Relaxed structures from a DFT study of the gas-phase reaction MoCp2 + HOSiH2OSiH2OH → MoH(OSiH2OSiH2OH)Cp2; second reactant: a molecular model of a pair of neighbouring silanols, surface modeled: silica

They can include metastable forms and fragments. Learned potentials proposed many of the starting structures.

A free molecule (10 C, 16 H, 1 Mo, 3 O and 2 Si atoms, singlet), relaxed in ωB97X-D3(BJ):
32
pbc="F F F"
Mo -0.243 0.814 -0.344
C -1.006 1.292 1.775
H -1.861 0.809 2.242
C 0.349 0.927 1.938
H 0.697 0.036 2.46
C 1.169 1.806 1.191
H 2.254 1.755 1.12
C 0.326 2.779 0.562
H 0.661 3.633 -0.021
C -1.019 2.462 0.935
H -1.899 3.05 0.69
C -1.109 -0.526 -2.081
H -0.941 -1.6 -2.068
C -2.164 0.139 -1.417
H -3.009 -0.332 -0.917
C -1.935 1.551 -1.59
H -2.612 2.34 -1.276
C -0.723 1.735 -2.327
H -0.299 2.677 -2.667
C -0.214 0.428 -2.622
H 0.694 0.202 -3.175
H 1.32 0.806 -0.913
O 0.281 -1.128 0.161
Si 1.787 -1.64 -0.135
H 2.822 -0.778 0.501
H 2.073 -1.746 -1.593
O 1.938 -3.148 0.516
Si 0.974 -3.905 1.609
H 1.794 -4.443 2.722
H 0.288 -5.026 0.912
O -0.104 -2.835 2.235
H -0.289 -2.133 1.575

The reactants' complex (10 C, 16 H, 1 Mo, 3 O and 2 Si atoms, triplet), relaxed in ωB97X-D3(BJ):
32
pbc="F F F"
Mo -0.847 0.092 0.883
C -1.723 1.765 -0.459
H -2.332 1.567 -1.341
C -2.194 1.89 0.885
H -3.234 1.849 1.205
C -1.056 2.149 1.726
H -1.08 2.356 2.795
C 0.107 2.181 0.885
H 1.127 2.398 1.203
C -0.314 1.946 -0.456
H 0.328 1.901 -1.335
C -0.019 -2.086 0.581
H 0.719 -2.356 -0.174
C -1.431 -2.091 0.414
H -1.964 -2.401 -0.486
C -2.027 -1.653 1.641
H -3.094 -1.598 1.851
C -0.962 -1.377 2.569
H -1.077 -1.076 3.609
C 0.277 -1.646 1.901
H 1.274 -1.562 2.332
O 2.691 -0.191 0.117
H 1.836 0.012 0.53
Si 3.069 0.617 -1.259
H 2.996 2.085 -1.053
H 4.437 0.184 -1.616
O 2.036 0.279 -2.483
Si 1.063 -0.913 -3.044
H 1.518 -2.196 -2.447
H 1.149 -0.944 -4.518
O -0.513 -0.628 -2.696
H -0.76 -0.551 -1.761
